Relaxed structures from a DFT study of RuF adsorbed on Ru(0001) precovered with 23.6 B per nm²

They can include metastable forms and reference structures, such as a clean host or a free molecule. Learned potentials proposed many of the starting structures, and made any amorphous part.

A slab (B24FRu65), relaxed in rev-vdW-DF2 with the first 32 atoms held:
90
Lattice="10.8425 0 0 -5.4212 9.3898 0 0 0 25" pbc="T T F"
Ru 0 1.565 6
Ru 2.711 1.565 6
Ru 5.421 1.565 6
Ru 8.132 1.565 6
Ru -1.355 3.912 6
Ru 1.355 3.912 6
Ru 4.066 3.912 6
Ru 6.777 3.912 6
Ru -2.711 6.26 6
Ru 0 6.26 6
Ru 2.711 6.26 6
Ru 5.421 6.26 6
Ru -4.066 8.607 6
Ru -1.355 8.607 6
Ru 1.355 8.607 6
Ru 4.066 8.607 6
Ru 1.355 0.783 8.138
Ru 4.066 0.783 8.138
Ru 6.777 0.783 8.138
Ru 9.487 0.783 8.138
Ru 0 3.13 8.138
Ru 2.711 3.13 8.138
Ru 5.421 3.13 8.138
Ru 8.132 3.13 8.138
Ru -1.355 5.477 8.138
Ru 1.355 5.477 8.138
Ru 4.066 5.477 8.138
Ru 6.777 5.477 8.138
Ru -2.711 7.825 8.138
Ru 0 7.825 8.138
Ru 2.711 7.825 8.138
Ru 5.421 7.825 8.138
Ru 2.686 1.568 10.247
Ru 5.391 1.592 10.228
Ru 8.116 1.582 10.203
Ru -1.354 3.884 10.245
Ru 6.809 3.905 10.241
Ru -0.003 6.282 10.246
Ru 2.696 6.29 10.209
Ru 5.449 6.261 10.23
Ru 0.037 1.582 10.261
Ru 1.393 3.916 10.284
Ru 4.053 3.897 10.261
Ru -2.721 6.256 10.261
Ru -4.018 8.625 10.284
Ru -1.369 8.586 10.293
Ru 1.39 8.576 10.281
Ru 4.051 8.595 10.262
Ru 6.729 0.76 12.287
Ru 9.503 0.781 12.314
Ru 4.075 5.477 12.296
Ru 5.421 7.79 12.331
Ru 4.062 0.803 12.368
Ru 0.06 3.146 12.369
Ru 5.388 3.127 12.38
Ru -1.355 5.485 12.367
Ru 1.366 5.511 12.355
Ru 6.721 5.475 12.509
Ru 0.011 7.847 12.491
Ru 1.273 0.792 12.588
Ru 8.11 3.067 12.567
Ru -2.724 7.773 12.569
Ru 2.705 3.238 12.688
Ru 2.736 7.898 12.755
B 8.086 1.382 13.731
B -1.196 3.798 13.869
B 2.795 6.133 13.861
B 5.101 9.359 13.946
B 2.702 1.601 13.961
B 6.575 3.921 14.039
B -1.204 6.889 14.081
B -1.289 8.551 14.123
B 5.572 0.09 14.191
B 4.166 2.434 14.221
B 8.121 4.444 14.238
B 5.223 5.416 14.218
B -4.294 8.488 14.25
B 7.183 0.007 14.281
B 0.252 4.536 14.281
B 3.589 4.574 14.26
B 1.877 4.709 14.3
B -2.796 6.186 14.316
B -2.869 9.332 14.297
B 3.441 9.348 14.299
B 6.447 6.675 14.392
B 5.066 3.734 14.649
B 4.02 0.76 14.678
B -1.321 5.311 14.664
Ru 4.652 7.582 14.914
F 3.636 7.166 16.489

A slab (B24FRu65), relaxed in rev-vdW-DF2 with the first 32 atoms held:
90
Lattice="10.8425 0 0 -5.4212 9.3898 0 0 0 25" pbc="T T F"
Ru 0 1.565 6
Ru 2.711 1.565 6
Ru 5.421 1.565 6
Ru 8.132 1.565 6
Ru -1.355 3.912 6
Ru 1.355 3.912 6
Ru 4.066 3.912 6
Ru 6.777 3.912 6
Ru -2.711 6.26 6
Ru 0 6.26 6
Ru 2.711 6.26 6
Ru 5.421 6.26 6
Ru -4.066 8.607 6
Ru -1.355 8.607 6
Ru 1.355 8.607 6
Ru 4.066 8.607 6
Ru 1.355 0.783 8.138
Ru 4.066 0.783 8.138
Ru 6.777 0.783 8.138
Ru 9.487 0.783 8.138
Ru 0 3.13 8.138
Ru 2.711 3.13 8.138
Ru 5.421 3.13 8.138
Ru 8.132 3.13 8.138
Ru -1.355 5.477 8.138
Ru 1.355 5.477 8.138
Ru 4.066 5.477 8.138
Ru 6.777 5.477 8.138
Ru -2.711 7.825 8.138
Ru 0 7.825 8.138
Ru 2.711 7.825 8.138
Ru 5.421 7.825 8.138
Ru 0.046 1.581 10.249
Ru 2.689 1.56 10.242
Ru 5.387 1.597 10.223
Ru 8.114 1.585 10.195
Ru -1.354 3.883 10.246
Ru 6.808 3.906 10.243
Ru 5.436 6.242 10.235
Ru 2.699 6.282 10.231
Ru 4.053 8.591 10.247
Ru 1.393 3.918 10.277
Ru 4.056 3.93 10.29
Ru -2.717 6.259 10.267
Ru 0 6.274 10.253
Ru -4.004 8.633 10.277
Ru -1.365 8.582 10.286
Ru 1.382 8.58 10.269
Ru 6.726 0.765 12.273
Ru 9.511 0.774 12.288
Ru 5.432 7.784 12.268
Ru 4.074 0.788 12.354
Ru 0.072 3.136 12.359
Ru 5.394 3.132 12.385
Ru -1.351 5.48 12.368
Ru 1.379 5.537 12.399
Ru 4.046 5.554 12.43
Ru 8.111 3.053 12.548
Ru 6.732 5.47 12.515
Ru 0.02 7.832 12.501
Ru 1.273 0.776 12.589
Ru 2.72 3.194 12.611
Ru -2.75 7.76 12.619
Ru 2.725 7.892 12.638
B 8.104 1.358 13.71
B -1.21 3.765 13.834
B 2.72 1.584 13.927
B 5.113 9.363 13.928
B 6.589 3.917 14.048
B 2.625 6.109 14.143
B -1.181 6.873 14.077
B -1.282 8.541 14.122
B 5.587 0.073 14.175
B 4.166 2.446 14.18
B 3.572 4.431 14.24
B 8.133 4.424 14.24
B 1.868 4.478 14.217
B 5.275 5.389 14.23
B 1.778 9.372 14.245
B 0.239 4.459 14.294
B -4.29 8.522 14.316
B -2.854 9.328 14.324
B 3.452 9.304 14.257
B -2.747 6.158 14.376
B 6.534 6.678 14.431
B 4.043 0.766 14.656
B 5.086 3.721 14.653
B -1.282 5.271 14.661
Ru 4.678 7.516 14.759
F 2.609 6.698 15.44

A slab (B24FRu65), relaxed in rev-vdW-DF2 with the first 32 atoms held:
90
Lattice="10.8425 0 0 -5.4212 9.3898 0 0 0 25" pbc="T T F"
Ru 0 1.565 6
Ru 2.711 1.565 6
Ru 5.421 1.565 6
Ru 8.132 1.565 6
Ru -1.355 3.912 6
Ru 1.355 3.912 6
Ru 4.066 3.912 6
Ru 6.777 3.912 6
Ru -2.711 6.26 6
Ru 0 6.26 6
Ru 2.711 6.26 6
Ru 5.421 6.26 6
Ru -4.066 8.607 6
Ru -1.355 8.607 6
Ru 1.355 8.607 6
Ru 4.066 8.607 6
Ru 1.355 0.783 8.138
Ru 4.066 0.783 8.138
Ru 6.777 0.783 8.138
Ru 9.487 0.783 8.138
Ru 0 3.13 8.138
Ru 2.711 3.13 8.138
Ru 5.421 3.13 8.138
Ru 8.132 3.13 8.138
Ru -1.355 5.477 8.138
Ru 1.355 5.477 8.138
Ru 4.066 5.477 8.138
Ru 6.777 5.477 8.138
Ru -2.711 7.825 8.138
Ru 0 7.825 8.138
Ru 2.711 7.825 8.138
Ru 5.421 7.825 8.138
Ru 0.035 1.56 10.246
Ru 2.685 1.569 10.246
Ru 5.387 1.597 10.229
Ru 8.112 1.585 10.196
Ru 6.814 3.894 10.241
Ru -0.006 6.292 10.247
Ru 2.699 6.286 10.207
Ru 5.451 6.275 10.226
Ru -1.356 3.887 10.25
Ru 1.399 3.907 10.272
Ru 4.054 3.905 10.271
Ru -2.701 6.249 10.257
Ru -4.05 8.619 10.304
Ru -1.351 8.582 10.294
Ru 1.369 8.574 10.279
Ru 4.054 8.592 10.267
Ru 9.519 0.746 12.302
Ru 6.718 0.763 12.279
Ru 0.062 3.123 12.34
Ru 1.356 5.49 12.341
Ru 4.097 5.507 12.307
Ru 4.064 0.807 12.358
Ru 5.399 3.138 12.381
Ru -1.326 5.466 12.388
Ru 5.455 7.793 12.413
Ru 6.743 5.462 12.466
Ru -2.714 7.803 12.502
Ru 8.126 3.043 12.577
Ru 0.01 7.838 12.591
Ru 2.718 7.902 12.648
Ru 1.272 0.789 12.663
Ru 2.73 3.263 12.704
B 8.089 1.355 13.708
B 2.735 6.158 13.774
B -1.151 3.741 13.89
B 2.729 1.642 13.992
B -2.747 6.075 14.018
B 5.017 9.313 14.039
B 6.618 3.93 14.056
B 5.596 0.085 14.197
B 4.197 2.469 14.221
B 0.331 4.422 14.22
B 5.308 5.381 14.237
B 6.255 6.744 14.246
B -1.107 6.829 14.228
B -4.396 8.517 14.203
B -1.275 8.531 14.178
B 1.785 9.322 14.248
B -2.818 9.37 14.213
B 8.177 4.36 14.313
B 1.921 4.721 14.309
B 3.636 4.659 14.255
B 3.431 9.336 14.32
B 4.084 0.81 14.644
B 5.096 3.753 14.659
B -1.24 5.233 14.694
Ru -2.922 7.607 15.361
F -3.331 7.461 17.203

A slab (B24FRu65), relaxed in rev-vdW-DF2 with the first 32 atoms held:
90
Lattice="10.8425 0 0 -5.4212 9.3898 0 0 0 25" pbc="T T F"
Ru 0 1.565 6
Ru 2.711 1.565 6
Ru 5.421 1.565 6
Ru 8.132 1.565 6
Ru -1.355 3.912 6
Ru 1.355 3.912 6
Ru 4.066 3.912 6
Ru 6.777 3.912 6
Ru -2.711 6.26 6
Ru 0 6.26 6
Ru 2.711 6.26 6
Ru 5.421 6.26 6
Ru -4.066 8.607 6
Ru -1.355 8.607 6
Ru 1.355 8.607 6
Ru 4.066 8.607 6
Ru 1.355 0.783 8.138
Ru 4.066 0.783 8.138
Ru 6.777 0.783 8.138
Ru 9.487 0.783 8.138
Ru 0 3.13 8.138
Ru 2.711 3.13 8.138
Ru 5.421 3.13 8.138
Ru 8.132 3.13 8.138
Ru -1.355 5.477 8.138
Ru 1.355 5.477 8.138
Ru 4.066 5.477 8.138
Ru 6.777 5.477 8.138
Ru -2.711 7.825 8.138
Ru 0 7.825 8.138
Ru 2.711 7.825 8.138
Ru 5.421 7.825 8.138
Ru 0.041 1.591 10.213
Ru 5.397 1.58 10.245
Ru 8.111 1.58 10.206
Ru -1.35 3.892 10.25
Ru 6.799 3.901 10.235
Ru -0.008 6.292 10.243
Ru 2.696 6.304 10.226
Ru 5.449 6.261 10.224
Ru 4.056 8.56 10.241
Ru 2.674 1.586 10.271
Ru 1.386 3.912 10.295
Ru 4.047 3.904 10.258
Ru -2.717 6.257 10.254
Ru -4.043 8.614 10.289
Ru -1.359 8.594 10.284
Ru 1.386 8.582 10.298
Ru 9.547 0.807 12.196
Ru 6.781 0.799 12.304
Ru 4.078 5.497 12.316
Ru 4.035 0.832 12.369
Ru 0.032 3.135 12.436
Ru 5.371 3.121 12.369
Ru -1.357 5.484 12.362
Ru 1.345 5.523 12.352
Ru 5.476 7.76 12.383
Ru 8.104 3.083 12.518
Ru 6.73 5.471 12.467
Ru -2.723 7.803 12.52
Ru 0.007 7.873 12.519
Ru 1.311 0.856 12.558
Ru 2.682 3.224 12.784
Ru 2.771 7.938 12.826
B 8.271 1.466 13.835
B 2.726 6.149 13.825
B -1.232 3.652 14.045
B 6.534 3.93 13.998
B 4.611 8.737 13.978
B 5.455 0.19 14.143
B -1.254 6.904 14.061
B -1.36 8.578 14.109
B 4.087 2.382 14.225
B 8.081 4.458 14.186
B 0.201 4.593 14.244
B -4.458 8.54 14.19
B -2.973 9.341 14.208
B 7.069 0.094 14.297
B 1.836 4.739 14.305
B 3.567 4.67 14.282
B 5.273 5.373 14.277
B -2.866 6.213 14.274
B 2.371 1.744 14.396
B 6.316 6.702 14.366
Ru -0.553 1.356 14.554
B 5.006 3.708 14.605
B -1.381 5.312 14.641
B 3.221 9.351 14.63
B 3.883 0.757 14.672
F 1.53 2.047 15.507

A slab (B24FRu65), relaxed in rev-vdW-DF2 with the first 32 atoms held:
90
Lattice="10.8425 0 0 -5.4212 9.3898 0 0 0 25" pbc="T T F"
Ru 0 1.565 6
Ru 2.711 1.565 6
Ru 5.421 1.565 6
Ru 8.132 1.565 6
Ru -1.355 3.912 6
Ru 1.355 3.912 6
Ru 4.066 3.912 6
Ru 6.777 3.912 6
Ru -2.711 6.26 6
Ru 0 6.26 6
Ru 2.711 6.26 6
Ru 5.421 6.26 6
Ru -4.066 8.607 6
Ru -1.355 8.607 6
Ru 1.355 8.607 6
Ru 4.066 8.607 6
Ru 1.355 0.783 8.138
Ru 4.066 0.783 8.138
Ru 6.777 0.783 8.138
Ru 9.487 0.783 8.138
Ru 0 3.13 8.138
Ru 2.711 3.13 8.138
Ru 5.421 3.13 8.138
Ru 8.132 3.13 8.138
Ru -1.355 5.477 8.138
Ru 1.355 5.477 8.138
Ru 4.066 5.477 8.138
Ru 6.777 5.477 8.138
Ru -2.711 7.825 8.138
Ru 0 7.825 8.138
Ru 2.711 7.825 8.138
Ru 5.421 7.825 8.138
Ru 2.7 1.539 10.247
Ru 0.039 1.571 10.239
Ru 5.404 1.588 10.234
Ru 8.122 1.587 10.206
Ru -1.356 3.881 10.237
Ru 1.361 3.926 10.232
Ru -0.004 6.275 10.228
Ru 2.714 6.28 10.225
Ru 4.056 3.892 10.251
Ru 6.792 3.902 10.285
Ru -2.725 6.261 10.261
Ru 5.434 6.259 10.269
Ru -4.042 8.61 10.311
Ru -1.369 8.6 10.287
Ru 1.379 8.584 10.262
Ru 4.073 8.588 10.281
Ru 6.736 0.751 12.277
Ru 9.56 0.755 12.302
Ru 0.056 3.151 12.339
Ru 1.369 5.505 12.349
Ru 4.116 0.794 12.421
Ru 5.356 3.13 12.431
Ru 2.663 3.162 12.353
Ru 4.072 5.447 12.365
Ru -1.348 5.484 12.366
Ru 0.018 7.819 12.443
Ru 6.771 5.452 12.518
Ru 5.452 7.81 12.484
Ru 1.308 0.846 12.648
Ru 8.118 3.05 12.571
Ru -2.712 7.797 12.591
Ru 2.722 7.934 12.582
B 8.117 1.354 13.7
B 2.752 6.277 13.799
B -1.185 3.793 13.858
B 2.946 1.762 14.01
B 6.604 3.823 13.994
B 5.228 6.08 13.994
B -1.144 6.86 14.056
B -1.226 8.516 14.132
B 0.256 9.347 14.12
B 5.111 9.388 14.055
B 2.673 0.044 14.244
B 0.287 4.543 14.206
B 8.121 4.467 14.202
B 1.978 4.64 14.205
B 3.332 3.45 14.344
B -2.754 6.186 14.322
B 6.622 6.986 14.307
B -4.235 8.693 14.265
B 1.866 9.313 14.253
B 3.511 9.343 14.298
B 5.114 3.664 14.684
B -1.29 5.294 14.666
B 4.184 0.641 14.791
B 4.336 2.243 14.957
Ru 3.784 5.311 15.248
F 3.666 5.774 17.066
